Relaxed structures: P-1 CaGe2O5(10-1) on R-3m GeSb2Te4(0001)

2 cells of CaGe2O5(10-1) on 5 of GeSb2Te4(0001), with [111] along [10-10]; the film is strained by +2.5% and −1.8% in the plane and +0.3% along its normal. The learned potential PET-MAD placed the film on the substrate, for up to three pairs of terminations. DFT then relaxed up to 6 Å on each side of the interface, with the rest of the substrate held and the rest of the film rigid, and the same atoms of each slab alone.

The interface (16 Ca, 42 Ge, 80 O, 20 Sb and 40 Te atoms), relaxed in r2SCAN+rVV10:
198
Lattice="0 7.3783 0 -10.6496 -3.6891 0 0 0 60.48" pbc="T T F"
Te -10.648 -1.229 7.732
Te -6.388 -1.229 7.732
Te -8.518 2.46 7.732
Te -4.258 2.46 7.732
Te -2.128 6.149 7.732
Sb -8.514 -2.457 9.431
Sb -10.644 1.232 9.431
Sb -6.384 1.232 9.431
Sb -2.124 1.232 9.431
Sb -4.254 4.921 9.431
Te -10.648 -3.687 11.442
Te -8.518 0.002 11.442
Te -4.259 0.002 11.442
Te -6.389 3.692 11.442
Te -2.129 3.692 11.442
Ge -6.39 -1.23 13.098
Ge -8.52 2.459 13.098
Ge -4.26 2.459 13.098
Ge 0 2.459 13.098
Ge -2.13 6.149 13.098
Te -8.52 -2.459 14.787
Te -6.39 1.23 14.787
Te -2.13 1.23 14.787
Te -4.26 4.919 14.787
Te 0 4.919 14.787
Sb -8.52 0 16.796
Sb -4.26 0 16.796
Sb 0 0 16.796
Sb -6.39 3.689 16.796
Sb -2.13 3.689 16.796
Te -6.39 -1.23 18.495
Te -8.52 2.459 18.495
Te -4.26 2.459 18.495
Te 0 2.459 18.495
Te -2.13 6.149 18.495
Te -8.52 -2.459 21.451
Te -6.39 1.23 21.451
Te -2.13 1.23 21.451
Te -4.26 4.919 21.451
Te 0 4.919 21.451
Sb -8.52 0 23.151
Sb -4.26 0 23.151
Sb 0 0 23.151
Sb -6.39 3.689 23.151
Sb -2.13 3.689 23.151
Te -6.39 -1.23 25.159
Te -8.52 2.459 25.159
Te -4.26 2.459 25.159
Te 0 2.459 25.159
Te -2.13 6.149 25.159
Ge -8.52 -2.459 26.848
Ge -6.39 1.23 26.848
Ge -2.13 1.23 26.848
Ge -4.26 4.919 26.848
Ge 0 4.919 26.848
Te -8.539 0.026 28.525
Te -4.217 0.029 28.523
Te -0.006 0.031 28.54
Te -6.366 3.668 28.539
Te -2.149 3.703 28.497
Sb -10.567 -1.311 30.532
Sb -6.418 -1.307 30.507
Sb -8.618 2.535 30.541
Sb -4.219 2.467 30.499
Sb -2.207 6.188 30.609
Te -6.434 1.227 32.093
Te -8.474 -2.382 32.275
Te -2.101 1.207 32.285
Te -10.644 1.264 32.292
Te -4.29 4.951 32.265
O -9.749 -2.638 34.709
O -4.451 2.886 34.712
O -7.055 4.857 34.708
O -1.724 3.099 34.767
Ca -0.63 6.832 35.087
Ca -5.965 1.324 35.206
Ge -3.03 2.358 35.628
Ge -8.338 4.179 35.668
Ca -5.144 4.696 35.841
Ca -10.483 -0.843 35.887
O -4.009 0.921 36.22
O -9.369 2.786 36.229
O -1.352 1.108 36.41
O -6.723 3.022 36.442
O -5.963 -0.577 36.796
O -0.638 4.973 36.804
O -8.642 0.475 36.953
O -3.343 5.974 36.958
O -8.467 -2.216 37.207
O -3.134 3.286 37.217
Ge -2.226 4.769 37.546
Ge -7.547 -0.743 37.556
Ge -4.348 0.037 37.791
Ge -9.696 1.898 37.801
Ge -1.223 0.926 38.127
Ge -6.56 2.795 38.157
O -5.437 1.492 38.547
O -0.106 7.016 38.588
O -0.42 2.372 38.722
O -5.733 4.224 38.742
O -2.83 0.675 38.788
O -8.167 2.536 38.804
O -7.406 -0.912 39.285
O -4.661 -0.891 39.315
O -9.979 0.935 39.308
O -2.08 4.62 39.28
Ca -3.794 2.802 39.641
Ca -9.128 -2.722 39.655
Ge -0.624 3.676 40.148
Ge -5.946 -1.854 40.154
Ca -8.098 0.868 40.635
Ca -2.773 6.402 40.635
O -9.796 -0.885 41.032
O -1.921 2.707 40.951
O -7.245 4.551 40.951
O -4.471 4.649 41.032
O -3.73 1.084 41.492
O -9.055 2.928 41.492
O -6.19 -0.559 41.603
O -0.866 4.975 41.603
O -1.082 0.34 41.665
O -6.407 2.185 41.665
Ge -5.337 0.879 42.157
Ge -0.012 6.412 42.157
Ge -2.185 1.748 42.466
Ge -7.51 3.592 42.466
Ge -9.684 -1.073 42.776
Ge -4.36 4.461 42.776
O -8.62 -2.383 43.27
O -8.83 0.365 43.33
O -3.295 3.151 43.27
O -3.505 5.899 43.33
O -0.641 2.411 43.44
O -5.966 4.255 43.44
O -5.227 0.688 43.9
O -10.552 2.533 43.9
O -2.454 0.789 43.98
O -7.779 2.634 43.98
Ca -6.925 -1.066 44.297
Ca -1.6 4.468 44.297
Ge -3.74 -0.19 44.787
Ge -9.064 1.654 44.787
Ca -0.556 0.679 45.273
Ca -5.881 2.524 45.273
O -5.029 -1.171 45.59
O -10.353 0.674 45.59
O -7.579 0.771 45.67
O -2.255 6.305 45.67
O -1.513 2.74 46.13
O -6.838 4.584 46.13
O -3.974 1.097 46.242
O -9.298 2.942 46.242
O -9.515 -1.693 46.303
O -4.19 3.841 46.303
Ge -3.12 2.535 46.795
Ge -8.445 4.379 46.795
Ge -10.618 -0.285 47.104
Ge -5.293 5.248 47.104
Ge -7.468 0.584 47.414
Ge -2.143 6.117 47.414
O -6.42 -0.721 47.943
O -1.263 0.181 47.914
O -6.588 2.025 47.914
O -1.095 4.812 47.943
O -9.076 0.433 48.084
O -3.752 5.967 48.084
O -3.016 2.338 48.519
O -8.341 4.182 48.519
O -0.145 2.419 48.611
O -5.47 4.264 48.611
Ca -4.722 0.662 48.828
Ca -10.047 2.506 48.828
Ge -1.496 1.451 49.354
Ge -6.821 3.295 49.354
Ca -8.756 -1.292 50.142
O -2.866 0.359 50.109
O -8.191 2.204 50.109
Ca -3.431 4.241 50.142
O -0.175 0.498 50.356
O -5.5 2.342 50.356
O -1.78 2.67 50.67
O -7.104 4.514 50.67
O -4.479 -1.251 51.277
O -9.804 0.593 51.277
Ge -6.097 -1.943 51.825
Ge -3.414 0.115 51.767
Ge -8.739 1.959 51.767
Ge -0.772 3.591 51.825
O -7.194 -0.664 51.948
O -1.869 4.87 51.948
Ge -0.392 0.514 52.123
Ge -5.717 2.358 52.123
O -4.43 1.279 52.622
O -0.006 2.17 52.637
O -9.755 3.123 52.622
O -5.33 4.015 52.637
O -1.978 0.132 52.763
O -7.303 1.976 52.763

The strained slab of P-1 CaGe2O5(10-1) alone (16 Ca, 32 Ge and 80 O atoms), relaxed in r2SCAN+rVV10:
128
Lattice="0 7.3783 0 -10.6496 -3.6891 0 0 0 32" pbc="T T F"
O -9.809 -2.625 6.956
O -4.489 2.91 6.956
O -1.726 3.062 7.06
O -7.051 4.921 7.068
Ca -5.958 1.335 7.463
Ca -0.63 6.871 7.459
Ge -3.078 2.41 7.886
Ge -8.399 4.256 7.89
Ca -10.516 -0.868 8.209
Ca -5.19 4.668 8.21
O -4.016 0.956 8.504
O -9.342 2.802 8.506
O -1.336 1.095 8.743
O -6.666 2.944 8.742
O -5.964 -0.543 9.089
O -0.641 4.989 9.086
O -8.657 0.476 9.234
O -3.333 6.009 9.234
O -8.491 -2.209 9.49
O -3.165 3.325 9.486
Ge -7.557 -0.743 9.834
Ge -2.232 4.79 9.834
Ge -4.35 0.059 10.088
Ge -9.676 1.903 10.087
Ge -1.216 0.922 10.451
Ge -6.542 2.768 10.45
O -5.416 1.48 10.892
O -0.092 7.01 10.896
O -0.415 2.374 11.024
O -5.74 4.221 11.023
O -2.83 0.683 11.095
O -8.155 2.527 11.095
O -7.402 -0.912 11.566
O -4.649 -0.909 11.595
O -9.973 0.934 11.593
O -2.077 4.62 11.565
Ca -9.112 -2.721 11.942
Ca -3.787 2.813 11.942
Ge -5.941 -1.854 12.44
Ge -0.616 3.679 12.439
Ca -8.092 0.868 12.926
Ca -2.767 6.402 12.926
O -1.915 2.707 13.243
O -7.239 4.552 13.243
O -9.79 -0.885 13.323
O -4.465 4.649 13.323
O -3.724 1.084 13.783
O -9.049 2.929 13.783
O -6.184 -0.558 13.895
O -0.86 4.976 13.895
O -1.076 0.341 13.956
O -6.401 2.186 13.956
Ge -5.331 0.879 14.448
Ge -0.006 6.413 14.448
Ge -2.179 1.748 14.757
Ge -7.504 3.593 14.757
Ge -9.678 -1.072 15.067
Ge -4.354 4.462 15.067
O -8.614 -2.382 15.562
O -8.824 0.366 15.621
O -3.289 3.151 15.562
O -3.499 5.899 15.621
O -0.635 2.411 15.732
O -5.96 4.256 15.732
O -5.221 0.689 16.192
O -10.546 2.533 16.192
O -2.448 0.79 16.271
O -7.773 2.635 16.271
Ca -6.918 -1.065 16.589
Ca -1.594 4.468 16.589
Ge -3.734 -0.19 17.078
Ge -9.058 1.655 17.078
Ca -0.55 0.68 17.564
Ca -5.875 2.525 17.564
O -5.023 -1.17 17.881
O -10.347 0.674 17.881
O -7.573 0.771 17.962
O -2.248 6.305 17.962
O -1.507 2.74 18.422
O -6.832 4.585 18.422
O -3.968 1.098 18.533
O -9.292 2.942 18.533
O -9.509 -1.692 18.595
O -4.184 3.842 18.595
Ge -3.114 2.535 19.086
Ge -8.439 4.38 19.086
Ge -10.612 -0.285 19.396
Ge -5.287 5.249 19.396
Ge -7.462 0.584 19.706
Ge -2.137 6.118 19.706
O -6.414 -0.721 20.234
O -1.257 0.181 20.206
O -6.582 2.026 20.206
O -1.089 4.813 20.234
O -9.071 0.434 20.375
O -3.746 5.967 20.375
O -3.01 2.338 20.811
O -8.335 4.183 20.811
O -0.139 2.42 20.903
O -5.464 4.264 20.903
Ca -4.716 0.662 21.119
Ca -10.041 2.507 21.119
Ge -1.491 1.451 21.645
Ge -6.815 3.296 21.645
Ca -8.75 -1.292 22.433
O -2.86 0.36 22.4
O -8.185 2.204 22.4
Ca -3.425 4.242 22.433
O -0.169 0.498 22.647
O -5.494 2.343 22.647
O -1.774 2.67 22.961
O -7.098 4.515 22.961
O -4.473 -1.251 23.568
O -9.798 0.594 23.568
Ge -6.091 -1.942 24.116
Ge -3.408 0.115 24.058
Ge -8.733 1.96 24.058
Ge -0.766 3.592 24.116
O -7.188 -0.663 24.239
O -1.863 4.87 24.239
Ge -0.386 0.514 24.415
Ge -5.711 2.359 24.415
O -4.424 1.279 24.914
O 0 2.171 24.928
O -9.749 3.124 24.914
O -5.324 4.015 24.928
O -1.972 0.132 25.054
O -7.297 1.977 25.054

The interface (16 Ca, 42 Ge, 80 O, 20 Sb and 40 Te atoms), relaxed in r2SCAN+rVV10:
198
Lattice="0 7.3783 0 -10.6496 -3.6891 0 0 0 60.48" pbc="T T F"
Te -10.648 -1.229 7.56
Te -6.388 -1.229 7.56
Te -8.518 2.46 7.56
Te -4.258 2.46 7.56
Te -2.128 6.149 7.56
Sb -8.514 -2.457 9.259
Sb -10.644 1.232 9.259
Sb -6.384 1.232 9.259
Sb -2.124 1.232 9.259
Sb -4.254 4.921 9.259
Te -10.648 -3.687 11.269
Te -8.518 0.002 11.269
Te -4.259 0.002 11.269
Te -6.389 3.692 11.269
Te -2.129 3.692 11.269
Ge -6.39 -1.23 12.925
Ge -8.52 2.459 12.925
Ge -4.26 2.459 12.925
Ge 0 2.459 12.925
Ge -2.13 6.149 12.925
Te -8.52 -2.459 14.614
Te -6.39 1.23 14.614
Te -2.13 1.23 14.614
Te -4.26 4.919 14.614
Te 0 4.919 14.614
Sb -8.52 0 16.623
Sb -4.26 0 16.623
Sb 0 0 16.623
Sb -6.39 3.689 16.623
Sb -2.13 3.689 16.623
Te -6.39 -1.23 18.323
Te -8.52 2.459 18.323
Te -4.26 2.459 18.323
Te 0 2.459 18.323
Te -2.13 6.149 18.323
Te -8.52 -2.459 21.278
Te -6.39 1.23 21.278
Te -2.13 1.23 21.278
Te -4.26 4.919 21.278
Te 0 4.919 21.278
Sb -8.52 0 22.978
Sb -4.26 0 22.978
Sb 0 0 22.978
Sb -6.39 3.689 22.978
Sb -2.13 3.689 22.978
Te -6.39 -1.23 24.987
Te -8.52 2.459 24.987
Te -4.26 2.459 24.987
Te 0 2.459 24.987
Te -2.13 6.149 24.987
Ge -8.52 -2.459 26.676
Ge -6.39 1.23 26.676
Ge -2.13 1.23 26.676
Ge -4.26 4.919 26.676
Ge 0 4.919 26.676
Te -8.528 0.022 28.291
Te -4.253 0.006 28.284
Te -10.648 -3.583 28.382
Te -6.35 3.661 28.376
Te -2.123 3.746 28.366
Sb -6.465 -1.2 30.291
Sb -4.322 2.482 30.306
Sb -2.174 6.111 30.305
Sb -8.586 2.425 30.402
Sb -0.324 2.197 30.506
Te -8.587 -2.443 31.927
Te -4.317 4.907 31.917
Te -6.4 1.25 32.035
Te -0.083 4.991 32.078
Te -1.599 0.155 33.483
O -2.809 1.583 34.367
O -0.689 3.373 34.812
O -6.103 4.986 34.782
O -8.041 2.946 34.907
O -8.923 -1.643 34.969
O -3.489 4.195 35.016
Ge -2.318 2.938 35.358
Ge -7.681 4.597 35.465
O -6.293 0.188 35.709
Ge -9.938 -0.499 35.838
Ge -7.303 1.542 35.789
Ge -4.706 5.204 35.807
Ge -1.852 6.537 35.892
O -3.679 -0.749 36.169
O -8.967 0.926 36.309
O -0.901 0.457 36.725
O -6.218 2.495 36.837
O -1.348 5.194 36.861
O -2.567 2.542 37.078
O -7.815 4.62 37.229
O -10.448 -0.945 37.442
Ca -4.572 0.94 37.474
O -5.13 4.8 37.459
Ca -9.992 2.569 37.73
Ge -1.188 1.675 38.099
Ge -6.482 3.656 38.216
Ca -3.072 4.47 38.479
Ca -8.597 -1.174 38.782
O -2.511 0.758 38.908
O -7.838 2.633 38.934
O -10.325 -2.858 39.023
O -4.973 2.76 39.022
O -4.197 -0.928 39.462
O -9.552 0.901 39.479
O -6.868 0.23 39.614
O -1.403 3.025 39.553
O -6.722 4.879 39.657
O -1.509 5.798 39.679
Ge -5.794 -1.07 40.141
Ge -0.52 4.429 40.146
Ge -2.709 -0.199 40.444
Ge -8.034 1.646 40.444
Ge -10.208 -3.019 40.754
Ge -4.883 2.515 40.754
O -3.819 1.204 41.249
O -9.144 3.049 41.249
O -9.354 -1.581 41.308
O -4.029 3.952 41.308
O -1.165 0.464 41.419
O -6.49 2.309 41.419
O -5.751 -1.258 41.879
O -0.426 4.276 41.879
O -8.303 0.688 41.958
O -2.978 6.221 41.958
Ca -2.123 2.521 42.276
Ca -7.448 4.366 42.276
Ge -9.588 -0.292 42.765
Ge -4.263 5.242 42.765
Ca -6.405 0.577 43.251
Ca -1.08 6.111 43.251
O -8.103 -1.176 43.649
O -0.228 2.416 43.568
O -5.552 4.261 43.568
O -2.778 4.358 43.649
O -2.037 0.793 44.109
O -7.362 2.638 44.109
O -4.497 -0.849 44.22
O -9.822 0.995 44.22
O -4.714 1.895 44.282
O -10.039 3.739 44.282
Ge -3.644 0.588 44.773
Ge -8.969 2.433 44.773
Ge -0.492 1.457 45.083
Ge -5.817 3.302 45.083
Ge -7.991 -1.363 45.393
Ge -2.667 4.171 45.393
O -7.137 0.075 45.946
O -1.602 2.861 45.887
O -6.927 4.705 45.887
O -1.812 5.609 45.946
O -9.598 -1.569 46.057
O -4.273 3.965 46.057
O -3.534 0.398 46.517
O -8.859 2.242 46.517
O -0.761 0.499 46.597
O -6.086 2.344 46.597
Ca -5.232 -1.356 46.914
Ca -10.556 0.488 46.914
Ge -2.047 -0.481 47.403
Ge -7.371 1.364 47.403
Ca -4.196 2.235 47.898
Ca -9.521 4.079 47.898
O -8.672 0.418 48.244
O -3.347 5.952 48.244
O -5.918 0.429 48.275
O -0.593 5.963 48.275
O -10.482 -1.18 48.748
O -5.158 4.354 48.748
O -2.259 0.824 48.808
O -7.583 2.668 48.808
O -7.883 -1.969 48.965
O -2.558 3.564 48.965
Ge -1.445 2.261 49.396
Ge -6.77 4.106 49.396
Ge -8.968 -0.541 49.756
Ge -3.643 4.993 49.756
Ge -5.764 0.27 50.009
Ge -0.44 5.804 50.009
O -4.809 1.724 50.347
O -10.134 3.568 50.347
O -4.692 -0.972 50.615
O -10.017 0.873 50.615
O -7.362 0.079 50.746
O -2.037 5.612 50.746
O -1.31 2.062 51.107
O -6.635 3.906 51.107
O -9.293 -1.437 51.34
O -3.968 4.097 51.34
Ca -2.822 0.365 51.683
Ca -8.146 2.209 51.683
Ge -10.254 -2.891 51.951
Ge -4.929 2.643 51.951
Ca -7.339 -1.82 52.346
Ca -2.014 3.713 52.346
O -0.939 0.079 52.76
O -6.263 1.923 52.76
O -3.51 2.162 52.892
O -8.835 4.006 52.892

The strained slab of P-1 CaGe2O5(10-1) alone (16 Ca, 32 Ge and 80 O atoms), relaxed in r2SCAN+rVV10:
128
Lattice="0 7.3783 0 -10.6496 -3.6891 0 0 0 32" pbc="T T F"
O -0.761 3.288 6.953
O -6.085 5.132 6.952
O -8.952 -1.533 7.089
O -2.745 1.257 7.08
O -8.07 3.101 7.08
O -3.628 4.001 7.089
Ge -7.675 -2.621 7.588
Ge -2.351 2.913 7.588
O -6.203 0.402 7.752
O -0.878 5.936 7.751
Ge -1.979 -0.167 7.884
Ge -7.303 1.677 7.884
Ge -9.976 -0.381 7.951
Ge -4.651 5.153 7.951
O -3.598 -0.852 8.43
O -8.923 0.993 8.43
O -0.976 0.751 9.04
O -6.301 2.596 9.04
O -7.888 -2.602 9.357
O -2.563 2.931 9.357
O -10.521 -0.635 9.606
Ca -4.646 1.029 9.559
Ca -9.97 2.873 9.559
O -5.196 4.9 9.606
Ge -1.252 1.968 10.362
Ge -6.576 3.812 10.361
Ca -8.672 -0.956 10.903
Ca -3.347 4.577 10.903
O -2.609 1.005 11.103
O -7.933 2.849 11.103
O -10.389 -2.62 11.188
O -5.064 2.913 11.188
O -4.305 -0.718 11.622
O -9.63 1.126 11.622
O -6.788 -2.299 11.796
O -6.971 0.439 11.775
O -1.464 3.235 11.797
O -1.646 5.972 11.775
Ge -5.904 -0.856 12.302
Ge -0.58 4.678 12.302
Ge -2.803 0.008 12.604
Ge -8.128 1.853 12.604
Ge -10.302 -2.812 12.914
Ge -4.978 2.721 12.914
O -3.913 1.411 13.408
O -9.238 3.256 13.408
O -9.448 -1.375 13.467
O -4.123 4.159 13.467
O -1.259 0.671 13.578
O -6.584 2.516 13.578
O -5.845 -1.051 14.038
O -0.521 4.482 14.038
O -3.072 -0.95 14.118
O -8.397 0.894 14.118
Ca -2.218 2.728 14.435
Ca -7.543 4.573 14.435
Ge -9.682 -0.085 14.924
Ge -4.358 5.448 14.924
Ca -6.499 0.784 15.411
Ca -1.174 6.318 15.411
O -0.322 2.623 15.727
O -5.647 4.468 15.727
O -8.197 -0.969 15.808
O -2.873 4.565 15.808
O -2.131 1 16.268
O -7.456 2.844 16.268
O -10.133 -3.432 16.441
O -4.592 -0.642 16.379
O -9.916 1.202 16.379
O -4.808 2.101 16.441
Ge -3.738 0.795 16.933
Ge -9.063 2.639 16.933
Ge -0.586 1.664 17.242
Ge -5.911 3.509 17.242
Ge -8.086 -1.156 17.552
Ge -2.761 4.378 17.552
O -1.697 3.067 18.047
O -7.021 4.912 18.047
O -7.231 0.282 18.106
O -1.907 5.815 18.106
O -9.692 -1.362 18.217
O -4.367 4.172 18.217
O -3.629 0.605 18.677
O -8.954 2.449 18.677
O -0.855 0.706 18.756
O -6.18 2.55 18.756
Ca -5.326 -1.15 19.074
Ca -0.001 4.384 19.074
Ge -2.141 -0.274 19.563
Ge -7.466 1.571 19.563
Ca -9.615 -3.092 20.058
Ca -4.291 2.442 20.058
O -8.766 0.625 20.404
O -6.012 0.636 20.435
O -3.441 6.159 20.404
O -0.687 6.169 20.435
O -10.577 -0.973 20.908
O -5.252 4.56 20.908
O -2.353 1.031 20.967
O -7.678 2.875 20.967
O -7.977 -1.763 21.125
O -2.652 3.771 21.125
Ge -1.539 2.468 21.556
Ge -6.864 4.312 21.556
Ge -9.062 -0.334 21.915
Ge -3.737 5.199 21.915
Ge -5.859 0.477 22.169
Ge -0.534 6.011 22.169
O -4.903 1.93 22.506
O -10.228 3.775 22.506
O -4.786 -0.765 22.775
O -10.111 1.08 22.775
O -7.456 0.285 22.905
O -2.131 5.819 22.905
O -1.404 2.269 23.266
O -6.729 4.113 23.266
O -9.387 -1.23 23.499
O -4.062 4.304 23.499
Ca -2.916 0.571 23.843
Ca -8.241 2.416 23.843
Ge -10.348 -2.684 24.11
Ge -5.024 2.85 24.11
Ca -7.433 -1.613 24.506
Ca -2.108 3.92 24.506
O -1.033 0.286 24.92
O -6.358 2.13 24.92
O -3.605 2.369 25.052
O -8.929 4.213 25.052
